Relaxed surfaces of VTa3Ni2 (Fmm2)

Miller indices refer to the conventional cell with roughly a = 4.8 Å, b = 8.6 Å, c = 8.6 Å. A slab's termination, or an adsorbate's site, needn't be the most stable one. Unless it was free, the lattice is the bulk crystal's, which may come from another functional.

A (001) slab (12 Ni, 18 Ta and 6 V atoms), relaxed in r2SCAN with the first 12 atoms held:
36
Lattice="4.7908 0 0 0 8.6935 0 0 0 26.3863" pbc="T T F"
Ta 0 1.374 11.734
Ta 2.395 2.972 11.734
Ta 2.395 5.721 11.734
Ta 0 7.319 11.734
Ta 2.395 0 13.088
Ta 0 4.347 13.088
Ni 1.198 2.173 13.884
Ni 3.593 2.173 13.884
Ni 1.198 6.52 13.884
Ni 3.593 6.52 13.884
V 0 0 14.653
V 2.395 4.347 14.653
Ta 2.395 1.351 7.557
Ta 0 2.996 7.557
Ta 0 5.698 7.557
Ta 2.395 7.342 7.557
Ta 0 0 8.645
Ta 2.395 4.347 8.645
Ni 1.198 2.173 9.615
Ni 3.593 2.173 9.615
Ni 1.198 6.52 9.615
Ni 3.593 6.52 9.615
V 2.395 0 10.373
V 0 4.347 10.373
Ta 2.395 1.386 16.024
Ta 0 2.961 16.024
Ta 0 5.733 16.024
Ta 2.395 7.308 16.024
Ta 0 0 17.291
Ta 2.395 4.347 17.291
Ni 1.198 2.173 18.201
Ni 3.593 2.173 18.201
Ni 1.198 6.52 18.201
Ni 3.593 6.52 18.201
V 2.395 0 18.586
V 0 4.347 18.586

A (010) slab (8 Ni, 12 Ta and 4 V atoms, net moment 1.4 μB), relaxed in r2SCAN with the first 12 atoms held:
24
Lattice="4.7908 0 0 -2.3954 4.2835 0 0 0 30.9125" pbc="T T F"
Ta 0 4.272 11.797
Ni 1.198 2.139 12.596
Ni 3.593 2.139 12.596
Ta 2.395 4.272 13.395
Ta 2.395 1.343 14.769
V 0 2.908 14.769
Ta 2.395 4.272 16.143
Ni 1.198 2.139 16.942
Ni 3.593 2.139 16.942
Ta 0 4.272 17.741
Ta 0 1.343 19.116
V 2.395 2.908 19.116
Ta 2.395 4.232 7.696
Ni 1.198 2.102 8.193
Ni 3.593 2.102 8.193
Ta 0 4.251 9.094
Ta 0 1.348 10.406
V 2.395 2.93 10.396
Ta 0 4.274 20.52
Ni -1.203 2.152 21.265
Ni 1.203 2.152 21.265
Ta 0 0.025 22.256
Ta 2.395 1.354 23.328
V 0 2.977 23.287

A (131) slab (20 Ni, 30 Ta and 10 V atoms), relaxed in r2SCAN with the first 20 atoms held:
60
Lattice="4.9078 0 0 2.1071 15.2622 0 0 0 25.6179" pbc="T T F"
Ta 4.911 0.219 10.801
Ta 3.511 7.85 10.801
Ni 2.452 3.715 11.023
Ni 5.959 11.346 11.023
Ni 1.283 1.997 12.214
Ni 4.79 9.628 12.214
V 3.707 5.504 12.427
V 2.307 13.135 12.427
Ta 1.159 7.458 12.745
Ta 4.667 15.089 12.745
Ta 3.729 2.455 12.868
Ta 2.328 10.086 12.868
Ta 1.172 4.413 13.183
Ta 4.68 12.044 13.183
Ni 0.113 0.278 13.404
Ni 3.621 7.909 13.404
Ni 2.452 6.191 14.595
Ni 5.959 13.822 14.595
V 1.369 2.067 14.809
V 4.876 9.698 14.809
Ni 2.482 1.304 7.48
Ni 5.99 8.935 7.48
V 4.942 4.68 7.909
V 3.542 12.311 7.909
Ta 4.899 1.732 8.108
Ta 2.278 6.73 8.067
Ta 3.499 9.363 8.108
Ta 5.785 14.362 8.067
Ta 2.367 3.645 8.515
Ni 4.723 7.158 8.502
Ta 5.874 11.276 8.515
Ni 3.323 14.79 8.502
Ni 3.606 5.457 9.844
Ni 2.206 13.088 9.844
V 2.536 1.285 9.974
V 6.043 8.916 9.974
Ta 4.902 3.239 10.369
Ta 3.502 10.87 10.369
Ta 1.141 5.913 10.481
Ta 4.649 13.544 10.481
Ta 3.741 4.002 15.14
Ta 2.341 11.633 15.14
Ta 4.898 6.667 15.233
Ta 3.498 14.298 15.233
Ta 3.762 0.996 15.598
Ta 2.362 8.627 15.598
Ni 1.287 4.441 15.782
Ni 4.794 12.072 15.782
Ni 5.063 2.754 17.128
V 2.576 6.214 17.09
Ni 3.663 10.385 17.128
V 6.084 13.845 17.09
Ta 1.367 0.546 17.472
Ta 4.875 8.177 17.472
Ta 2.614 3.196 17.56
Ta 6.121 10.827 17.56
Ta 4.899 5.238 17.749
Ta 3.499 12.869 17.749
Ni 3.777 0.938 18.122
Ni 2.377 8.569 18.122

A (113) slab (20 Ni, 30 Ta and 10 V atoms), relaxed in r2SCAN with the first 20 atoms held:
60
Lattice="8.366 0 0 4.1152 9.0329 0 0 0 25.5235" pbc="T T F"
Ta 2.187 0.326 10.767
Ta 4.245 4.843 10.767
Ni 6.375 1.093 10.991
Ni 8.433 5.61 10.991
Ni 4.317 0.76 12.172
Ni 6.375 5.276 12.172
Ta 8.496 1.531 12.381
Ta 10.553 6.048 12.381
Ta 2.881 2.871 12.694
Ta 4.939 7.387 12.694
V 5.74 2.839 12.807
V 7.797 7.355 12.807
Ta 8.496 4.176 13.128
Ta 10.553 8.693 13.128
Ni 2.26 0.427 13.352
Ni 4.317 4.943 13.352
Ni 0.202 0.094 14.532
Ni 2.26 4.61 14.532
Ta 4.381 0.865 14.742
Ta 6.438 5.381 14.742
Ni 4.199 2.082 7.483
Ni 6.257 6.598 7.483
Ta 8.311 2.918 7.827
Ta 10.368 7.434 7.827
Ta 2.717 4.137 8.105
Ta 4.774 8.653 8.105
V 5.657 4.083 8.18
V 7.715 8.599 8.18
Ta 6.341 1.039 8.43
Ta 8.398 5.555 8.43
Ni 2.081 1.698 8.473
Ni 4.139 6.214 8.473
Ni 8.448 1.414 9.814
Ni 10.506 5.93 9.814
Ta 4.212 2.186 9.969
Ta 6.269 6.702 9.969
Ta 6.997 3.545 10.349
Ta 9.054 8.061 10.349
V 9.873 3.478 10.455
V 11.931 7.995 10.455
Ta 7.12 2.209 15.04
Ta 9.177 6.726 15.04
V 1.628 2.143 15.174
V 3.686 6.66 15.174
Ta 4.409 3.525 15.533
Ta 6.466 8.042 15.533
Ni 8.562 4.265 15.697
Ni 10.619 8.781 15.697
Ni 6.525 4 17.021
Ni 8.583 8.516 17.021
Ta 0.271 0.138 17.054
Ta 2.329 4.655 17.054
Ta 2.92 1.562 17.349
Ta 4.978 6.078 17.349
V 5.88 1.584 17.365
V 7.938 6.101 17.365
Ta 8.682 2.78 17.647
Ta 10.74 7.297 17.647
Ni 4.415 3.58 18.051
Ni 6.473 8.096 18.051

A (111) slab (12 Ni, 18 Ta and 6 V atoms), relaxed in r2SCAN with the first 12 atoms held:
36
Lattice="4.9078 0 0 2.3383 9.6468 0 0 0 25.0087" pbc="T T F"
Ta 4.911 2.727 11.218
Ta 6.08 7.55 11.218
Ni 0.113 0.147 11.568
Ni 1.283 4.97 11.568
Ta 2.56 0.869 11.911
Ta 3.729 5.692 11.911
Ta 2.56 3.346 13.102
Ta 3.729 8.169 13.102
Ni 5.021 4.064 13.452
Ni 6.19 8.887 13.452
V 5.108 1.49 13.791
V 6.277 6.313 13.791
Ta 2.405 4.544 7.671
Ta 3.574 9.368 7.671
Ni 2.39 2.021 7.759
Ni 3.559 6.844 7.759
Ta 4.833 2.69 8.217
Ta 6.002 7.513 8.217
Ta 3.71 0.317 9.344
Ta 4.879 5.14 9.344
Ni 1.269 1.068 9.689
Ni 2.438 5.891 9.689
V 2.54 3.29 10.001
V 3.709 8.113 10.001
Ta 2.556 0.933 15.003
Ta 3.726 5.756 15.003
Ni 3.859 3.149 15.332
Ni 5.029 7.972 15.332
Ta 1.404 3.9 15.641
Ta 2.574 8.724 15.641
Ta 5.095 1.54 16.776
Ta 6.264 6.363 16.776
Ni 2.617 2.256 17.241
Ni 3.786 7.08 17.241
V 3.74 4.54 17.387
V 4.909 9.363 17.387

A (012) slab (12 Ni, 18 Ta and 6 V atoms, net moment 1.5 μB), relaxed in r2SCAN with the first 12 atoms held:
36
Lattice="4.7908 0 0 -2.3954 9.6915 0 0 0 25.2123" pbc="T T F"
Ta 0 6.448 11.292
V 0 3.179 11.382
Ni 1.198 0.889 11.653
Ni 3.593 0.889 11.653
Ta 2.395 8.279 11.9
Ta 2.395 5.014 11.999
Ta 2.395 2.549 13.214
V 0 8.971 13.304
Ni -1.198 6.682 13.575
Ni 1.198 6.682 13.575
Ta 0 4.38 13.821
Ta 0 1.115 13.92
Ta 2.395 4.667 7.598
V 2.395 1.251 7.73
Ni -1.224 8.596 7.763
Ni 1.224 8.596 7.763
Ta 0 3.145 8.167
Ta 0 6.385 8.169
Ta 0 0.65 9.357
V 2.395 7.053 9.534
Ni 1.195 4.767 9.755
Ni 3.596 4.767 9.755
Ta 2.395 2.468 9.961
Ta 0 8.907 9.985
V 2.395 5.088 15.21
Ta 2.395 8.319 15.19
Ni 1.205 2.799 15.48
Ni 3.586 2.799 15.48
Ta 2.395 0.446 15.727
Ta 0 6.895 15.836
V 0 1.106 16.965
Ta 0 4.486 17.037
Ni -1.183 8.549 17.449
Ni 1.183 8.549 17.449
Ta 2.395 6.148 17.505
Ta 2.395 3.177 17.593

A (100) slab (20 Ni, 30 Ta and 10 V atoms), relaxed in r2SCAN:
60
Lattice="8.6935 0 0 0 8.567 0 0 0 26.877" pbc="T T F"
Ni 6.52 2.178 7.506
Ni 6.52 6.461 7.506
Ta 5.824 0.025 8.742
Ta 7.217 4.309 8.742
Ta 3.087 0.052 8.829
V 8.589 1.365 8.844
Ta 4.419 2.883 8.805
Ta 1.26 4.336 8.829
V 4.451 5.648 8.844
Ta 8.621 7.167 8.805
Ni 2.149 2.155 9.719
Ni 2.198 6.438 9.719
Ni 6.518 2.146 9.899
Ni 6.523 6.43 9.899
Ta 1.409 0.001 10.992
V 4.32 1.385 11.027
Ta 2.937 4.285 10.992
V 0.027 5.669 11.027
Ta 7.338 0.003 11.114
Ta 8.692 2.943 11.074
Ta 5.702 4.287 11.114
Ta 4.348 7.226 11.074
Ni 2.175 2.136 12.196
Ni 2.171 6.419 12.196
Ni 6.513 2.137 12.271
Ni 6.527 6.42 12.271
Ta 2.969 0.013 13.427
V 0 1.351 13.438
Ta 4.347 2.937 13.438
Ta 1.378 4.297 13.427
V 4.347 5.635 13.438
Ta 0 7.22 13.438
Ta 5.725 0.013 13.45
Ta 7.315 4.297 13.45
Ni 2.18 2.137 14.606
Ni 2.167 6.42 14.606
Ni 6.518 2.136 14.681
Ni 6.522 6.419 14.681
Ta 1.355 0.003 15.763
V 4.374 1.385 15.85
Ta 0.002 2.943 15.803
Ta 2.991 4.287 15.763
V 8.667 5.669 15.85
Ta 4.345 7.226 15.803
Ta 7.284 0.001 15.885
Ta 5.756 4.285 15.885
Ni 2.176 2.146 16.978
Ni 2.171 6.43 16.978
Ni 6.545 2.155 17.158
Ni 6.496 6.438 17.158
Ta 5.607 0.052 18.048
V 0.105 1.365 18.033
Ta 7.433 4.336 18.048
V 4.242 5.648 18.032
Ta 2.87 0.025 18.135
Ta 4.275 2.883 18.072
Ta 1.477 4.309 18.135
Ta 0.072 7.167 18.072
Ni 2.174 2.178 19.371
Ni 2.173 6.461 19.371

A (011) slab (16 Ni, 24 Ta and 8 V atoms, net moment 0.1 μB), relaxed in r2SCAN with the first 20 atoms held:
48
Lattice="4.7908 0 0 0 12.2053 0 0 0 27.104" pbc="T T F"
Ta 0 0.853 11.459
Ta 2.395 5.026 11.459
Ta 0 6.956 11.459
Ta 2.395 11.129 11.459
V 2.395 1.952 12.574
Ta 0 3.888 12.581
V 2.395 8.054 12.574
Ta 0 9.991 12.581
Ni 1.198 5.967 13.552
Ni 3.593 5.967 13.552
Ni 1.198 12.07 13.552
Ni 3.593 12.07 13.552
Ta 0 1.93 14.51
Ta 2.395 3.86 14.511
Ta 0 8.033 14.51
Ta 2.395 9.963 14.511
Ta 2.395 0.792 15.632
V 0 4.958 15.625
Ta 2.395 6.895 15.632
V 0 11.061 15.625
Ni 1.175 5.919 7.551
Ni 3.616 5.919 7.551
Ta 0 1.983 8.524
Ta 0 8.15 8.49
Ta 2.395 3.868 8.55
Ta 2.395 10.077 8.551
Ta 2.395 0.804 9.456
V 0 5.065 9.523
Ta 2.395 6.946 9.47
V 0 11.178 9.519
Ni 1.196 2.932 10.52
Ni 3.594 2.932 10.52
Ni 1.2 9.049 10.504
Ni 3.59 9.049 10.504
Ni 1.193 2.886 16.588
Ni 3.598 2.886 16.588
Ni 1.195 8.97 16.601
Ni 3.596 8.97 16.601
Ta 0 0.718 17.591
Ta 2.395 4.974 17.585
Ta 0 6.747 17.554
Ta 2.395 11.039 17.582
V 2.395 1.83 18.545
Ta 0 3.873 18.512
V 2.395 7.842 18.548
Ta 0 9.83 18.574
Ni 1.199 11.903 19.574
Ni 3.591 11.903 19.574

A (021) slab (24 Ni, 36 Ta and 12 V atoms), relaxed in r2SCAN with the first 24 atoms held:
72
Lattice="4.7908 0 0 0 19.2134 0 0 0 25.2989" pbc="T T F"
Ta 0 8.838 11.326
Ta 2.395 18.444 11.326
Ta 2.395 2.465 11.426
Ta 0 12.072 11.426
Ni 1.198 4.744 11.687
Ni 3.593 4.744 11.687
Ni 1.198 14.351 11.687
Ni 3.593 14.351 11.687
Ta 2.395 7.008 11.939
Ta 0 16.615 11.939
V 0 0.627 12.034
V 2.395 10.233 12.034
Ta 0 3.051 13.264
Ta 2.395 12.658 13.264
Ta 0 6.285 13.364
Ta 2.395 15.892 13.364
Ni 1.198 8.564 13.625
Ni 3.593 8.564 13.625
Ni 1.198 18.171 13.625
Ni 3.593 18.171 13.625
Ta 2.395 1.221 13.877
Ta 0 10.828 13.877
V 2.395 4.446 13.973
V 0 14.053 13.973
Ta 0 1.215 7.627
Ta 2.395 10.822 7.627
Ta 0 4.479 7.673
Ni 1.218 6.741 7.716
Ni 3.572 6.741 7.716
Ta 2.395 14.086 7.673
Ni 1.177 16.348 7.716
Ni 3.614 16.348 7.716
Ta 0 9.014 8.105
Ta 2.395 18.621 8.105
V 2.395 2.592 8.295
V 0 12.199 8.295
Ta 2.395 5.037 9.397
Ta 0 14.644 9.397
Ta 2.395 8.214 9.463
Ta 0 17.821 9.463
Ni 1.191 0.906 9.787
Ni 3.6 0.906 9.787
Ni 1.204 10.513 9.787
Ni 3.586 10.513 9.787
Ta 0 3.219 9.978
V 0 6.409 9.951
Ta 2.395 12.826 9.978
V 2.395 16.016 9.951
Ta 0 0.476 15.312
Ta 2.395 6.876 15.276
Ta 2.395 10.082 15.312
Ta 0 16.483 15.276
Ni 1.199 2.787 15.555
Ni 3.592 2.787 15.555
Ni 1.196 12.393 15.555
Ni 3.594 12.393 15.555
Ta 0 5.054 15.805
Ta 2.395 14.661 15.805
V 0 8.312 15.879
V 2.395 17.918 15.879
Ta 2.395 1.031 17.05
Ta 2.395 4.319 17.148
Ta 0 10.638 17.05
Ta 0 13.926 17.148
Ni 1.165 6.543 17.534
Ni 3.626 6.543 17.534
Ni 1.231 16.15 17.534
Ni 3.56 16.15 17.534
Ta 2.395 8.811 17.622
Ta 0 18.418 17.622
V 0 2.289 17.721
V 2.395 11.896 17.721

A (110) slab (20 Ni, 30 Ta and 10 V atoms), relaxed in r2SCAN:
60
Lattice="8.567 0 0 0 9.9261 0 0 0 24.6184" pbc="T T F"
Ta 8.496 2.639 7.728
Ta 8.496 7.602 7.728
Ni 6.426 1.323 8.042
Ni 6.426 6.287 8.042
Ni 2.08 1.33 8.051
Ni 2.08 6.293 8.051
V 2.936 3.809 8.297
Ta 5.699 3.808 8.257
V 2.936 8.772 8.297
Ta 5.699 8.771 8.257
Ta 8.555 0.081 8.888
Ta 8.555 5.044 8.888
Ta 4.265 1.439 9.418
Ta 4.265 6.402 9.418
Ni 2.159 0.2 10.234
Ni 6.408 0.205 10.222
Ta 1.363 2.656 10.203
V 7.175 2.657 10.182
Ni 2.159 5.164 10.234
Ni 6.408 5.168 10.222
Ta 1.363 7.619 10.203
V 7.175 7.62 10.182
Ta 4.282 3.827 10.859
Ta 4.282 8.79 10.859
Ta 8.554 0.28 11.71
Ta 8.554 5.243 11.71
V 2.923 1.495 12.309
Ta 5.612 1.495 12.309
Ni 2.165 3.976 12.309
Ni 6.412 3.976 12.309
V 2.923 6.458 12.309
Ta 5.612 6.458 12.309
Ni 2.165 8.939 12.309
Ni 6.412 8.939 12.309
Ta 8.554 2.709 12.908
Ta 8.554 7.673 12.908
Ta 4.282 4.125 13.76
Ta 4.282 9.088 13.76
Ta 1.363 0.333 14.415
V 7.175 0.332 14.436
Ni 2.159 2.789 14.384
Ni 6.408 2.784 14.397
Ta 1.363 5.296 14.415
V 7.175 5.295 14.436
Ni 6.408 7.747 14.397
Ni 2.159 7.752 14.384
Ta 4.265 1.55 15.201
Ta 4.265 6.513 15.201
Ta 8.555 2.908 15.73
Ta 8.555 7.871 15.73
V 2.936 4.143 16.322
V 2.936 9.107 16.322
Ta 5.699 4.145 16.362
Ta 5.699 9.108 16.362
Ni 2.08 1.659 16.568
Ni 6.426 1.666 16.577
Ni 2.08 6.622 16.568
Ni 6.426 6.629 16.577
Ta 8.496 0.35 16.89
Ta 8.496 5.314 16.89

A (101) slab (12 Ni, 18 Ta and 6 V atoms, net moment 1.1 μB), relaxed in r2SCAN with the first 12 atoms held:
36
Lattice="4.9078 0 0 0 8.6935 0 0 0 26.6805" pbc="T T F"
V 0.2 4.347 11.631
Ta 1.391 1.374 12.297
Ni 3.852 2.173 12.302
Ni 3.852 6.52 12.302
Ta 1.391 7.319 12.297
Ta 2.573 4.347 12.958
V 3.938 0 13.722
Ni 2.683 2.173 14.392
Ta 0.221 2.972 14.388
Ta 0.221 5.721 14.388
Ni 2.683 6.52 14.392
Ta 1.404 0 15.049
V 2.618 4.347 7.725
Ni 1.29 2.19 8.068
Ni 1.29 6.504 8.068
Ta 3.772 1.374 8.198
Ta 3.772 7.32 8.198
Ta 0.067 4.347 8.896
V 1.405 0 9.439
Ni 0.124 2.144 10.206
Ta 2.563 2.941 10.178
Ta 2.563 5.752 10.178
Ni 0.124 6.55 10.206
Ta 3.716 0 10.832
V 2.81 4.347 15.864
Ta 3.959 1.4 16.484
Ni 1.508 2.214 16.478
Ni 1.508 6.48 16.478
Ta 3.959 7.294 16.484
Ta 0.235 4.347 17.276
V 1.612 0 17.749
Ta 2.771 2.964 18.472
Ta 2.771 5.729 18.472
Ni 0.336 2.076 18.623
Ni 0.336 6.618 18.623
Ta 3.908 0 18.968
